Relaxed structures: P63/mmc Co(0001) on Fm-3m Li2O(111)

7 cells of Co(0001) on 4 of Li2O(111), with [1-540] along [10-1]; the film is strained by −1.1% and −1.1% in the plane and +1.2% along its normal. The learned potential PET-MAD placed the film on the substrate, for up to three pairs of terminations. DFT then relaxed up to 6 Å on each side of the interface, with the rest of the substrate held and the rest of the film rigid, and the same atoms of each slab alone.

The interface (Co42Li56O28), relaxed in r2SCAN+rVV10:
126
Lattice="6.4555 0 0 -3.2277 5.5906 0 0 0 43.2" pbc="T T F"
Li 0.002 1.861 6.827
Li 3.23 1.861 6.827
Li -1.612 4.657 6.827
Li 1.616 4.657 6.827
O -1.611 2.794 7.454
O 1.616 2.794 7.454
O -3.225 5.589 7.454
O 0.003 5.589 7.454
Li 1.618 0.932 8.113
Li 4.846 0.932 8.113
Li 0.004 3.727 8.113
Li 3.232 3.727 8.113
Li 1.614 2.793 9.424
Li 4.842 2.793 9.424
Li 0 5.588 9.424
Li 3.228 5.588 9.424
O 1.619 0.931 10.082
O 4.846 0.931 10.082
O 0.005 3.726 10.082
O 3.232 3.726 10.082
Li 0.001 1.862 10.728
Li 3.229 1.862 10.728
Li -1.613 4.657 10.728
Li 1.615 4.657 10.728
Li 1.614 0.932 12.034
Li 4.842 0.932 12.034
Li 0 3.727 12.034
Li 3.228 3.727 12.034
O 0 1.864 12.692
O 3.228 1.864 12.692
O -1.614 4.659 12.692
O 1.614 4.659 12.692
Li 0 0 13.351
Li 3.228 0 13.351
Li -1.614 2.795 13.351
Li 1.614 2.795 13.351
Li 0 1.864 14.669
Li 3.228 1.864 14.669
Li -1.614 4.659 14.669
Li 1.614 4.659 14.669
O 0 0 15.328
O 3.228 0 15.328
O -1.614 2.795 15.328
O 1.614 2.795 15.328
Li 1.614 0.932 15.987
Li 4.842 0.932 15.987
Li 0 3.727 15.987
Li 3.228 3.727 15.987
Li 0 0 17.304
Li 3.228 0 17.304
Li -1.614 2.795 17.304
Li 1.614 2.795 17.304
O 1.614 0.932 17.963
O 4.842 0.932 17.963
O 0 3.727 17.963
O 3.228 3.727 17.963
Li 0 1.864 18.622
Li 3.228 1.864 18.622
Li -1.614 4.659 18.622
Li 1.614 4.659 18.622
Li 1.614 0.933 19.927
Li 4.841 0.931 19.927
Li 0 3.728 19.924
Li 3.228 3.728 19.927
O 0.001 1.865 20.578
O 3.227 1.864 20.58
O -1.614 4.658 20.578
O 1.612 4.66 20.578
Li 0.001 0.002 21.225
Li -1.608 2.796 21.224
Li 1.61 2.801 21.226
Li -0.005 5.587 21.226
Li 3.228 1.867 22.544
Li 0.003 1.86 22.56
Li -1.622 4.655 22.561
Li 1.614 4.669 22.557
O 3.221 0 23.19
O 6.453 0.002 23.176
O -1.611 2.793 23.187
O 1.615 2.804 23.19
Li 1.632 0.927 23.847
Li 4.833 0.952 23.85
Li 0.002 3.728 23.847
Li 3.21 3.719 23.851
Co 3.313 1.861 26.321
Co -0.864 2.651 26.274
Co 1.481 3.435 26.257
Co -0.367 5.083 26.259
Co 5.174 0.234 26.362
Co 0.98 1.066 26.378
Co 3.795 4.275 26.366
Co 3.772 0.53 28.246
Co 0.09 3.729 28.203
Co -0.382 1.34 28.27
Co 1.935 2.14 28.25
Co 4.244 2.924 28.251
Co 2.391 4.513 28.263
Co -1.742 5.326 28.267
Co 5.155 0.261 30.318
Co 1.006 1.058 30.318
Co 3.311 1.857 30.319
Co -0.838 2.661 30.318
Co 1.461 3.453 30.317
Co 3.77 4.254 30.319
Co -0.375 5.049 30.317
Co 3.774 0.529 32.295
Co -0.376 1.327 32.295
Co 1.93 2.126 32.295
Co 4.235 2.925 32.295
Co 0.085 3.723 32.295
Co 2.391 4.522 32.295
Co -1.759 5.321 32.295
Co 5.157 0.263 34.32
Co 1.008 1.061 34.32
Co 3.313 1.86 34.32
Co -0.837 2.659 34.32
Co 1.469 3.457 34.32
Co 3.774 4.256 34.32
Co -0.376 5.054 34.32
Co 3.774 0.529 36.345
Co -0.376 1.327 36.345
Co 1.93 2.126 36.345
Co 4.235 2.925 36.345
Co 0.085 3.723 36.345
Co 2.391 4.522 36.345
Co -1.759 5.321 36.345

The strained slab of P63/mmc Co(0001) alone (Co42), relaxed in r2SCAN+rVV10:
42
Lattice="6.4555 0 0 -3.2277 5.5906 0 0 0 24" pbc="T T F"
Co 5.157 0.263 7.014
Co 1.007 1.061 7.014
Co 3.312 1.86 7.014
Co -0.838 2.659 7.014
Co 1.468 3.457 7.014
Co 3.774 4.256 7.014
Co -0.376 5.054 7.014
Co 3.777 0.533 8.953
Co -0.373 1.332 8.953
Co 1.933 2.13 8.953
Co 4.238 2.929 8.953
Co 0.088 3.728 8.953
Co 2.394 4.526 8.953
Co -1.756 5.325 8.953
Co 5.154 0.261 11.029
Co 1.004 1.06 11.029
Co 3.309 1.859 11.029
Co -0.841 2.657 11.029
Co 1.465 3.456 11.029
Co 3.771 4.254 11.029
Co -0.379 5.053 11.029
Co 3.774 0.53 13.012
Co -0.376 1.328 13.012
Co 1.929 2.127 13.012
Co 4.235 2.926 13.012
Co 0.085 3.724 13.012
Co 2.39 4.523 13.012
Co -1.76 5.322 13.012
Co 5.157 0.264 15.037
Co 1.007 1.062 15.037
Co 3.313 1.861 15.037
Co -0.837 2.659 15.037
Co 1.468 3.458 15.037
Co 3.774 4.257 15.037
Co -0.376 5.055 15.037
Co 3.774 0.53 17.062
Co -0.376 1.328 17.062
Co 1.929 2.127 17.062
Co 4.235 2.926 17.062
Co 0.085 3.724 17.062
Co 2.39 4.523 17.062
Co -1.76 5.322 17.062
